Crystal record: Ta5AlSi2 (I4/mcm)

The starting structure is a guess, made by putting other elements into another crystal's structure, and relaxing or resizing it with learned potentials.

Method
Structure relaxed by r2SCAN in our DFT code. Relaxed separately: PBEsol (our DFT code), the machine-learned potential PET-OMAD-S and the hybrid HSE06 (our DFT code).

Computing times, on virtual CPUs of a shared AMD EPYC server
Method | k-points | One run
r2SCAN (our DFT code) | 6×6×6 | 95 s on 1 CPU
r2SCAN (GPAW) | 6×6×6 | not given
PBEsol (our DFT code) | 6×6×6 | 58 s on 1 CPU
r2SCAN+rVV10 (VASP) | 6×6×6 | not given
HSE06 (our DFT code) | 6×6×6 | 48 s on 12 CPUs
PET-OMAD-S | n/a | under 1 s on 1 CPU
One run is the wall time to compute the 16-atom cell from scratch, at fixed geometry with those k-points, plus any analysis of its bands, orbitals and charges, which differs between methods.

HSE06 tends to make a metal's bands too wide and its moments too large, so a GGA is often nearer to measurement. The density of states is a broadened average over interpolated bands, and can be 20% or more from the value at the Fermi level itself. The k-mesh alone can make changes of about 3% in the density of states, so its trend here is hardly resolved.

Properties
Formation energy (eV/atom): r2SCAN gives −0.584, PBEsol gives −0.556, PET-OMAD-S gives −0.545, HSE06 gives −0.655
Bulk modulus (GPa): PBEsol gives 215, PET-OMAD-S gives 191, HSE06 gives 220
Density of states within 0.4 eV of E_F (states/eV per atom): r2SCAN gives 0.25, PBEsol gives 0.28, HSE06 gives 0.20
Shear modulus (GPa): PBEsol gives 140, PET-OMAD-S gives 113, HSE06 gives 150

Stability
At 0 K, PBEsol finds no imaginary vibration at the zone centre.

Structure
The crystal is tetragonal (I4/mcm). Its primitive cell in POSCAR format:
Ta5AlSi2
1.0
-3.2986 3.2986 5.9546
3.2986 -3.2986 5.9546
3.2986 3.2986 -5.9546
Al Si Ta
2 4 10
Direct
0.25 0.25 0
0.75 0.75 0
0.8707 0.3707 0.2414
0.1293 0.6293 0.7586
0.3707 0.1293 0.5
0.6293 0.8707 0.5
0 0 0
0.5 0.5 0
0.813 0.313 0.8296
0.187 0.687 0.1704
0.313 0.4834 0.5
0.687 0.5166 0.5
0.4834 0.9834 0.1704
0.5166 0.0166 0.8296
0.9834 0.813 0.5
0.0166 0.187 0.5